Relaxed structures: P63/mmc La(0001) on P63/mmc Hf(0001)

3 cells of La(0001) on 4 of Hf(0001), with [01-10] along [11-20]; the film is strained by −2.0% and −2.0% in the plane and +2.7% along its normal. The learned potential PET-MAD placed the film on the substrate, for up to three pairs of terminations. DFT then relaxed up to 6 Å on each side of the interface, with the rest of the substrate held and the rest of the film rigid, and the same atoms of each slab alone.

The interface (Hf20La12), relaxed in r2SCAN+rVV10:
32
Lattice="6.3655 0 0 -3.1827 5.5126 0 0 0 34.56" pbc="T T F"
Hf 1.588 0.919 6.517
Hf 4.771 0.919 6.517
Hf -0.003 3.675 6.517
Hf 3.179 3.675 6.517
Hf -0.001 1.836 8.938
Hf 3.182 1.836 8.938
Hf -1.592 4.593 8.938
Hf 1.591 4.593 8.938
Hf 1.591 0.919 11.5
Hf 4.774 0.919 11.5
Hf 0 3.675 11.5
Hf 3.183 3.675 11.5
Hf 0.002 1.833 14.032
Hf 3.158 1.852 14.044
Hf -1.585 4.592 14.046
Hf 1.596 4.6 14.029
Hf 4.739 0.947 16.416
Hf 0.059 3.649 16.428
Hf 1.555 0.903 16.476
Hf 3.179 3.716 16.479
La 5.559 0.388 19.441
La 2.341 2.216 19.396
La -0.85 4.101 19.453
La 3.503 0.579 22.166
La 0.314 2.424 22.191
La 3.486 4.192 22.478
La 1.349 0.345 25.425
La 4.532 2.183 25.425
La 1.349 4.02 25.425
La 3.466 0.345 28.273
La 0.284 2.183 28.273
La 3.466 4.021 28.273

The strained slab of P63/mmc La(0001) alone (La12), relaxed in r2SCAN+rVV10:
12
Lattice="6.3655 0 0 -3.1827 5.5126 0 0 0 22.4" pbc="T T F"
La 5.785 0.777 6.858
La 2.622 2.559 6.914
La -0.524 4.438 6.866
La 3.659 0.705 9.71
La 0.446 2.561 9.673
La 3.664 4.429 9.658
La 1.598 0.773 12.753
La 4.78 2.611 12.753
La 1.598 4.448 12.753
La 3.715 0.773 15.601
La 0.532 2.611 15.601
La 3.715 4.448 15.601
